Relaxed surfaces of Sr3CaSi2O8 (C2/c)

Miller indices refer to the conventional cell with roughly a = 9.7 Å, b = 5.6 Å, c = 14.3 Å, beta = 91.2°. A slab's termination, or an adsorbate's site, needn't be the most stable one. Unless it was free, the lattice is the bulk crystal's, which may come from another functional.

A (001) slab (4 Ca, 32 O, 8 Si and 12 Sr atoms), relaxed in r2SCAN with the first 26 atoms held:
56
Lattice="5.5794 0 0 0 9.9253 0 0 0 29.5218" pbc="T T F"
O 0.169 1.938 12.387
O 4.624 4.299 12.356
O 2.959 6.901 12.387
O 1.834 9.261 12.356
Sr 2.893 1.708 12.528
Sr 0.103 6.671 12.528
O 1.597 4.078 13.028
O 4.386 9.041 13.028
Si 0.129 3.374 13.187
Si 2.919 8.337 13.187
O 5.142 3.204 14.684
O 2.352 8.167 14.684
O 2.352 1.533 14.838
Sr 3.224 4.85 14.761
O 5.142 6.496 14.838
Sr 0.435 9.813 14.761
Si 2.919 1.363 16.334
Si 0.129 6.326 16.334
O 4.386 0.66 16.494
O 1.597 5.622 16.494
Sr 0.103 3.029 16.994
Sr 2.893 7.992 16.994
O 2.959 2.799 17.135
O 0.169 7.762 17.135
O 1.834 0.439 17.165
O 4.624 5.401 17.165
O 3.573 1.661 7.851
O 0.28 7.446 7.932
Sr 5.218 9.803 7.881
O 1.176 1.117 9.239
Si 2.793 1.494 9.244
Si 5.509 6.692 9.306
O 4.121 5.851 9.473
Sr 5.412 3.453 9.756
O 3.619 0.268 10
O 1.077 5.696 9.956
Sr 2.671 7.921 10.066
O 2.941 2.825 10.211
O 5.44 7.951 10.382
Ca 2.806 4.896 11.157
Ca 5.571 0.035 11.256
Ca 2.781 4.702 18.266
Ca 0.017 9.767 18.365
O 2.65 6.712 19.14
O 0.151 1.913 19.311
O 0.83 4.47 19.522
Sr 5.46 6.742 19.456
O 3.867 8.967 19.566
Sr 2.622 1.284 19.766
O 1.332 8.812 20.048
Si 2.719 7.971 20.216
Si 0.003 3.244 20.277
O 3.966 3.621 20.283
Sr 2.429 4.86 21.64
O 3.07 7.217 21.59
O 0.783 3.077 21.671

A (001) slab (2 Ca, 16 O, 4 Si and 6 Sr atoms), relaxed in r2SCAN with the first 11 atoms held:
28
Lattice="5.5794 0 0 -2.7897 4.9626 0 0 0 28.3958" pbc="T T F"
Si 2.66 1.588 12.804
O 1.193 0.885 12.963
Sr -0.103 3.254 13.463
O 3.745 0.664 13.635
O 2.621 3.025 13.605
Ca 0 0 14.761
O 0.169 1.938 15.917
O -0.956 4.299 15.887
Sr 2.893 1.708 16.059
O 1.597 4.078 16.558
Si 0.129 3.374 16.718
Ca 5.407 0.259 7.668
O 0.826 4.658 8.707
O -0.093 2.119 8.753
Sr 2.533 1.937 9.183
O -1.716 4.198 9.298
Si -0.18 3.596 9.474
O 0.394 3.445 10.977
O 3.253 1.761 11.308
Sr 5.119 0.039 11.354
O -0.422 3.189 18.208
O 2.358 1.343 18.257
Sr -2.482 4.77 18.609
Si 2.805 1.434 19.83
O 4.351 1.019 20.075
O 2.534 2.977 20.27
O 1.839 0.383 20.609
Sr 0.043 3.093 20.573

A (310) slab (8 Ca, 64 O, 16 Si and 24 Sr atoms), relaxed in r2SCAN with the first 48 atoms held:
112
Lattice="9.7298 0 0 -0.2296 14.1271 0 0 0 26.9841" pbc="T T F"
O 1.555 13.168 11.675
O 3.426 3.771 11.841
Sr 0.07 10.757 11.848
O 6.678 3.617 11.852
Si 2.96 12.33 11.893
Sr 6.186 12.989 11.935
Si 2.852 5.263 12.025
Sr 6.124 5.922 12.04
O 8.006 9.02 11.966
Ca 9.598 0.156 12.07
Ca 9.483 7.22 12.07
Sr 3.113 8.517 12.099
Si 6.385 9.176 12.114
Sr 3.05 1.451 12.204
Si 6.277 2.109 12.246
O 1.231 5.419 12.173
Sr 9.167 3.682 12.291
O 5.811 10.668 12.298
O 2.559 10.822 12.288
O 7.682 1.272 12.465
O 3.726 13.097 13.13
O 3.55 6.029 13.302
O 5.923 8.308 13.439
O 8.794 12.449 13.389
O 8.244 6.053 13.545
O 5.374 1.912 13.595
O 0.887 8.332 13.682
O 0.712 1.264 13.854
O 6.486 13.09 14.519
O 1.879 3.539 14.696
O 8.357 3.693 14.686
Sr 5.001 10.679 14.693
Si 7.89 12.252 14.738
O 3.207 8.942 14.811
Sr 1.387 12.911 14.78
Ca 4.799 0.078 14.914
Si 7.783 5.185 14.87
Sr 1.325 5.844 14.885
Ca 4.684 7.142 14.914
Sr 8.044 8.439 14.944
Sr 7.981 1.373 15.049
O 6.162 5.341 15.018
Si 1.586 9.098 14.959
Si 1.478 2.031 15.091
Sr 4.368 3.604 15.136
O 1.012 10.59 15.143
O 7.489 10.744 15.132
O 2.883 1.194 15.309
O 8.573 13.169 7.949
O 1.292 8.03 8.118
O 0.94 1.32 8.152
O 8.241 6.452 8.226
Sr 8.707 8.805 8.301
Sr 8.429 1.528 8.693
O 7.672 3.769 8.731
O 7.415 10.774 8.799
O 2.038 3.729 9
Si 7.736 12.357 9.049
Sr 0.972 13.015 9.033
O 0.958 10.534 9.109
Si 7.584 5.323 9.206
Si 1.636 2.194 9.321
Sr 0.904 5.834 9.254
Ca 4.54 7.271 9.271
Si 1.71 9.096 9.272
O 6.264 13.055 9.281
Ca 4.73 0.14 9.365
O 3.331 9.175 9.411
O 5.982 5.642 9.504
O 3.05 1.431 9.689
Sr 5.14 10.68 9.685
Sr 4.543 3.646 9.769
O 3.838 12.52 10.531
O 8.545 12.633 10.486
O 0.617 1.99 10.644
O 8.436 5.582 10.625
O 3.332 6.116 10.678
O 1.08 8.432 10.662
O 5.62 8.468 10.837
O 5.463 1.384 11.007
O 8.704 12.977 15.977
O 8.548 5.894 16.148
O 3.358 5.929 16.322
O 1.105 8.245 16.306
O 3.821 12.371 16.34
O 5.731 8.779 16.359
O 5.623 1.728 16.499
O 0.6 1.841 16.453
Sr -0.105 10.715 17.215
Sr 9.028 3.681 17.299
O 1.388 12.93 17.295
O 8.185 8.719 17.48
Ca 9.667 0.094 17.619
O 1.107 5.186 17.573
O 7.904 1.306 17.703
Si 2.728 5.265 17.713
Ca -0.102 7.09 17.713
Sr 3.534 8.527 17.73
Si 2.802 12.167 17.663
Si 6.583 9.038 17.778
Si 6.432 2.004 17.935
O 3.479 3.828 17.875
Sr 3.466 1.346 17.951
O 2.4 10.632 17.984
O 6.753 3.587 18.185
O 6.496 10.592 18.253
Sr 5.738 12.833 18.291
Sr 5.461 5.556 18.683
O 5.926 7.909 18.758
O 3.497 13.041 18.832
O 3.145 6.331 18.866
O 5.595 1.192 19.035

A (11-2) slab (6 Ca, 48 O, 12 Si and 18 Sr atoms), relaxed in r2SCAN with the first 36 atoms held:
84
Lattice="5.693 0 0 -0.1674 17.0235 0 0 0 27.5924" pbc="T T F"
O 2.772 3.384 11.57
O 0.349 11.087 11.571
Sr 2.935 11.364 11.674
Sr 2.72 16.787 11.735
Sr 0.072 2.952 11.823
Sr 5.549 8.376 11.884
O 2.443 8.652 11.987
O 0.019 16.355 11.988
Sr 2.648 5.825 12.093
O 0.274 6.245 12.854
O 4.366 13.057 13.295
Si 0.081 0.106 13.424
O 4.436 1.071 13.369
O 1.352 1.144 13.532
O 2.608 15.182 13.487
Si 2.717 8.744 13.611
Ca 2.959 2.716 13.796
O 3.949 9.821 13.776
Ca 0.029 11.228 13.796
O 1.801 12.635 13.816
Si 3.034 13.712 13.981
O 4.566 4.288 14.061
O 3.143 7.273 14.106
O 1.482 4.361 14.224
Si 0.144 5.326 14.169
O 1.385 9.398 14.297
O 5.477 16.211 14.739
Sr 3.103 16.63 15.499
O 0.038 6.1 15.605
O 3.308 13.803 15.606
Sr 0.201 14.08 15.709
Sr 0.153 2.48 15.769
Sr 3.031 5.668 15.858
Sr 2.815 11.092 15.918
O 3.146 2.048 16.022
O 5.402 11.368 16.021
O 2.846 13.871 7.847
O 5.347 5.511 7.869
Sr 5.242 13.865 7.874
Sr 2.782 5.744 8.15
Sr 5.545 3.119 8.448
O 2.877 3.531 8.741
O 1.358 10.284 9.288
Si 2.552 14.486 9.31
O 1.082 15.275 9.272
Si 5.554 5.994 9.446
O 5.229 12.337 9.484
O 1.197 6.901 9.643
Ca 2.697 8.685 9.735
O 3.777 15.561 9.651
Ca 5.478 16.916 9.849
O 1.452 1.702 10.016
O 4.155 6.685 9.951
O 4.498 9.806 10.034
Si 0.035 10.879 9.966
O 4.21 1.738 10.094
Si 2.816 2.613 10.103
O 0.125 4.58 10.209
O 2.442 13.521 10.623
Sr 0.145 13.812 11.435
Sr 5.605 8.644 16.158
O 3.308 8.934 16.97
O 0.1 0.852 17.383
Si 3.102 2.819 17.489
O 1.708 3.694 17.498
O 4.466 3.73 17.577
Si 0.022 11.577 17.626
O 1.253 12.649 17.558
O 1.596 15.77 17.641
Ca 0.273 5.539 17.744
O 1.974 6.894 17.941
Ca 3.054 13.771 17.857
O 4.554 15.554 17.95
O 0.522 10.118 18.108
Si 0.197 16.461 18.146
O 4.668 7.181 18.32
Si 3.199 7.97 18.282
O 4.393 12.172 18.304
O 3.041 1.901 18.851
Sr 0.373 2.313 19.145
Sr 2.969 16.712 19.443
Sr 0.509 8.591 19.718
O 2.904 8.585 19.745
O 0.403 16.945 19.724
